Relaxed crystal structures

Rb3LaF6 (P-31c), relaxed in r2SCAN:
{"group": "P-31c", "cell": {"a": 6.842, "c": 12.378}, "sites": [["La", "2c", "1/3", "2/3", 0.25], ["Rb", "2a", 0, 0, 0.25], ["Rb", "4f", "1/3", "2/3", 0.5517], ["F", "12i", 0.3255, 0.3906, 0.1373]]}

RbXeF3 (P63/mmc), relaxed in r2SCAN:
{"group": "P6_3/mmc", "cell": {"a": 5.294, "c": 10.672}, "sites": [["Rb", "2a", 0, 0, 0], ["F", "2b", 0, 0, 0.25], ["Xe", "2c", "1/3", "2/3", 0.25], ["F", "4f", "1/3", "2/3", 0.0594]]}

RbF (P63/mmc), relaxed in r2SCAN:
{"group": "P6_3/mmc", "cell": {"a": 3.924, "c": 13.363}, "sites": [["Rb", "2a", 0, 0, 0], ["Rb", "2d", "1/3", "2/3", 0.75], ["F", "4f", "1/3", "2/3", 0.1241]]}

RbPbF3 (R-3), relaxed in r2SCAN:
{"group": "R-3", "cell": {"a": 6.764, "c": 15.976}, "sites": [["Rb", "6c", 0, 0, 0.3731], ["Pb", "6c", 0, 0, 0.1365], ["F", "18f", 0.2499, -0.0054, 0.2303]]}

RbBaF3 (R-3), relaxed in r2SCAN:
{"group": "R-3", "cell": {"a": 6.901, "c": 17.356}, "sites": [["Rb", "6c", 0, 0, 0.3642], ["Ba", "6c", 0, 0, 0.1429], ["F", "18f", 0.2918, 0.0222, 0.2432]]}

RbSnF3 (P63mc), relaxed in r2SCAN:
{"group": "P6_3mc", "cell": {"a": 6.597, "c": 7.41}, "sites": [["Rb", "2a", 0, 0, 0], ["Sn", "2b", "1/3", "2/3", 0.1076], ["F", "6c", 0.1857, 0.8143, 0.2596]]}

RbPbF3 (P63), relaxed in r2SCAN:
{"group": "P6_3", "cell": {"a": 6.762, "c": 7.079}, "sites": [["Rb", "2a", 0, 0, 0], ["Pb", "2b", "1/3", "2/3", 0.0851], ["F", "6c", 0.2132, 0.3635, 0.2563]]}

Rb3BiF6 (R-3), relaxed in r2SCAN:
{"group": "R-3", "cell": {"a": 11.189, "c": 13.129}, "sites": [["Rb", "18f", 0.0381, 0.2698, 0.2099], ["Bi", "3a", 0, 0, 0], ["Bi", "3b", 0, 0, 0.5], ["F", "18f", 0.025, 0.1843, 0.4087], ["F", "18f", 0.1726, 0.1477, 0.1049]]}

Rb3BiF6 (P-31c), relaxed in r2SCAN:
{"group": "P-31c", "cell": {"a": 6.806, "c": 12.16}, "sites": [["Bi", "2c", "1/3", "2/3", 0.25], ["Rb", "2a", 0, 0, 0.25], ["Rb", "4f", "1/3", "2/3", 0.5531], ["F", "12i", 0.325, 0.3956, 0.1383]]}

Rb3BiF6 (R3), relaxed in r2SCAN:
{"group": "R3", "cell": {"a": 6.826, "c": 16.336}, "sites": [["Bi", "3a", 0, 0, 0.159], ["Rb", "3a", 0, 0, 0.8862], ["Rb", "3a", 0, 0, 0.3925], ["Rb", "3a", 0, 0, 0.6545], ["F", "9b", 0.2271, -0.034, 0.2473], ["F", "9b", 0.3362, 0.2744, 0.1006]]}

Rb3BiF6 (P-31c), relaxed in r2SCAN:
{"group": "P-31c", "cell": {"a": 6.647, "c": 11.872}, "sites": [["Bi", "2a", 0, 0, 0.25], ["Rb", "2c", "1/3", "2/3", 0.25], ["Rb", "4f", "1/3", "2/3", 0.5441], ["F", "12i", 0.2746, 0.2891, 0.1395]]}

Rb3YF6 (P-31c), relaxed in r2SCAN:
{"group": "P-31c", "cell": {"a": 6.754, "c": 11.911}, "sites": [["Y", "2c", "1/3", "2/3", 0.25], ["Rb", "2a", 0, 0, 0.25], ["Rb", "4f", "1/3", "2/3", 0.5569], ["F", "12i", 0.326, 0.4038, 0.1415]]}
